Relaxed crystal structures

Mn3B10 (C2/m), relaxed in r2SCAN:
{"group": "C2/m", "cell": {"a": 7.091, "b": 2.911, "c": 9.788, "beta": 108.13}, "sites": [["Mn", "2a", 0, 0, 0], ["Mn", "4i", 0.736, 0, 0.3747], ["B", "4i", 0.4288, 0, 0.3228], ["B", "4i", 0.538, 0, 0.1719], ["B", "4i", 0.0402, 0, 0.4234], ["B", "4i", 0.1954, 0, 0.2061], ["B", "4i", 0.3039, 0, 0.053]]}

MnB3 (C2/m), no spin, relaxed in r2SCAN:
{"group": "C2/m", "cell": {"a": 7.098, "b": 2.827, "c": 5.882, "beta": 90.42}, "sites": [["Mn", "4i", 0.2102, 0, 0.2049], ["B", "4i", 0.0726, 0, 0.8805], ["B", "4i", 0.3227, 0, 0.5268], ["B", "4i", 0.4932, 0, 0.287]]}

Mn2BeB5 (Cm), relaxed in r2SCAN:
{"group": "Cm", "cell": {"a": 7.425, "b": 2.867, "c": 5.784, "beta": 89.64}, "sites": [["Mn", "2a", 0.286, 0, 0.79], ["Mn", "2a", 0.7026, 0, 0.1977], ["B", "2a", -0.0133, 0, 0.6713], ["B", "2a", 0.9823, 0, 0.2949], ["B", "2a", 0.1688, 0, 0.4668], ["B", "2a", 0.7941, 0, 0.5256], ["Be", "2a", 0.5661, 0, 0.8642], ["B", "2a", 0.4129, 0, 0.1223]]}

Mn3B10 (C2/m), no spin, relaxed in r2SCAN:
{"group": "C2/m", "cell": {"a": 18.824, "b": 2.849, "c": 7.076, "beta": 92.82}, "sites": [["Mn", "2a", 0, 0, 0], ["Mn", "2d", 0, 0.5, 0.5], ["Mn", "4i", 0.1841, 0, 0.453], ["Mn", "4i", 0.3146, 0, 0.052], ["B", "4i", 0.017, 0, 0.723], ["B", "4i", 0.0864, 0, 0.5771], ["B", "4i", 0.0997, 0, 0.8775], ["B", "4i", 0.1684, 0, 0.7322], ["B", "4i", 0.2081, 0, 0.1723], ["B", "4i", 0.2832, 0, 0.3284], ["B", "4i", 0.3478, 0, 0.7715], ["B", "4i", 0.3964, 0, 0.573], ["B", "4i", 0.4144, 0, 0.9722], ["B", "4i", 0.4636, 0, 0.7756]]}

Mn3B10 (C2/m), relaxed in r2SCAN:
{"group": "C2/m", "cell": {"a": 18.623, "b": 2.905, "c": 7.072, "beta": 93.18}, "sites": [["Mn", "2a", 0, 0, 0], ["Mn", "2d", 0, 0.5, 0.5], ["Mn", "4i", 0.1867, 0, 0.4538], ["Mn", "4i", 0.3125, 0, 0.0513], ["B", "4i", 0.0164, 0, 0.7215], ["B", "4i", 0.0862, 0, 0.5746], ["B", "4i", 0.1005, 0, 0.8811], ["B", "4i", 0.1685, 0, 0.735], ["B", "4i", 0.2074, 0, 0.1717], ["B", "4i", 0.2843, 0, 0.328], ["B", "4i", 0.3475, 0, 0.7694], ["B", "4i", 0.3953, 0, 0.5695], ["B", "4i", 0.4145, 0, 0.9739], ["B", "4i", 0.4631, 0, 0.7767]]}

Mn5B16 (P2/m), relaxed in r2SCAN:
{"group": "P2/m", "cell": {"a": 7.087, "b": 2.883, "c": 15.444, "beta": 101.45}, "sites": [["Mn", "1a", 0, 0, 0], ["Mn", "1e", 0.5, 0.5, 0], ["Mn", "2m", 0.6721, 0, 0.2297], ["Mn", "2n", 0.1774, 0.5, 0.2302], ["Mn", "2m", 0.1599, 0, 0.3847], ["Mn", "2n", 0.6637, 0.5, 0.386], ["B", "2m", 0.2896, 0, 0.0206], ["B", "2m", 0.484, 0, 0.106], ["B", "2m", 0.1863, 0, 0.1235], ["B", "2m", 0.379, 0, 0.2066], ["B", "2m", 0.9673, 0, 0.2565], ["B", "2n", 0.4737, 0.5, 0.2651], ["B", "2n", 0.873, 0.5, 0.188], ["B", "2n", 0.6415, 0.5, 0.1286], ["B", "2n", 0.0306, 0.5, 0.1053], ["B", "2n", 0.8012, 0.5, 0.0452], ["B", "2m", 0.4624, 0, 0.424], ["B", "2n", 0.9574, 0.5, 0.4124], ["B", "2m", 0.6867, 0, 0.4885], ["B", "2n", 0.1629, 0.5, 0.4899], ["B", "2m", 0.8643, 0, 0.3512], ["B", "2n", 0.3678, 0.5, 0.3585]]}

Mn3B10 (C2/m), relaxed in PBEsol:
{"group": "C2/m", "cell": {"a": 18.737, "b": 2.842, "c": 7.058, "beta": 93.19}, "sites": [["Mn", "2a", 0, 0, 0], ["Mn", "2d", 0, 0.5, 0.5], ["Mn", "4i", 0.1848, 0, 0.4525], ["Mn", "4i", 0.314, 0, 0.0524], ["B", "4i", 0.0167, 0, 0.722], ["B", "4i", 0.0864, 0, 0.5765], ["B", "4i", 0.0998, 0, 0.877], ["B", "4i", 0.1684, 0, 0.7317], ["B", "4i", 0.2082, 0, 0.1708], ["B", "4i", 0.2833, 0, 0.3295], ["B", "4i", 0.3478, 0, 0.7722], ["B", "4i", 0.3962, 0, 0.573], ["B", "4i", 0.4147, 0, 0.9736], ["B", "4i", 0.4634, 0, 0.7764]]}

Mn3B10 (P-1), relaxed in r2SCAN:
{"group": "P-1", "cell": {"a": 3.835, "b": 3.911, "c": 6.48, "alpha": 85.31, "beta": 81.15, "gamma": 87.76}, "sites": [["Mn", "1a", 0, 0, 0], ["Mn", "2i", 0.1836, 0.2452, 0.3877], ["B", "2i", 0.06, 0.7422, 0.2936], ["B", "2i", 0.1816, 0.503, 0.0756], ["B", "2i", 0.3011, 0.9684, 0.6858], ["B", "2i", 0.365, 0.7009, 0.4784], ["B", "2i", 0.4923, 0.1772, 0.0846]]}

Mn3B10 (P2/m), relaxed in r2SCAN:
{"group": "P2/m", "cell": {"a": 7.077, "b": 2.906, "c": 18.605, "beta": 86.83}, "sites": [["Mn", "2m", 0.7726, 0, 0.0934], ["Mn", "2n", 0.2742, 0.5, 0.0937], ["Mn", "2m", 0.3189, 0, 0.2807], ["Mn", "2n", 0.8244, 0.5, 0.2811], ["Mn", "2m", 0.723, 0, 0.4059], ["Mn", "2n", 0.2259, 0.5, 0.407], ["B", "2m", 0.051, 0, 0.1108], ["B", "2m", 0.1994, 0, 0.1802], ["B", "2m", 0.8914, 0, 0.1944], ["B", "2m", 0.0375, 0, 0.2627], ["B", "2m", 0.6007, 0, 0.3024], ["B", "2n", 0.1019, 0.5, 0.3093], ["B", "2n", 0.5421, 0.5, 0.2469], ["B", "2n", 0.342, 0.5, 0.1992], ["B", "2n", 0.7467, 0.5, 0.1798], ["B", "2n", 0.5497, 0.5, 0.1314], ["B", "2m", 0.0041, 0, 0.4385], ["B", "2n", 0.5063, 0.5, 0.4289], ["B", "2m", 0.1944, 0, 0.4904], ["B", "2n", 0.6699, 0.5, 0.4914], ["B", "2m", 0.4454, 0, 0.3798], ["B", "2n", 0.9439, 0.5, 0.3858], ["B", "2m", 0.4939, 0, 0.0783], ["B", "2m", 0.3537, 0, 0.0065], ["B", "2n", 0.7956, 0.5, 0.0094], ["B", "2n", 0.9966, 0.5, 0.0565]]}
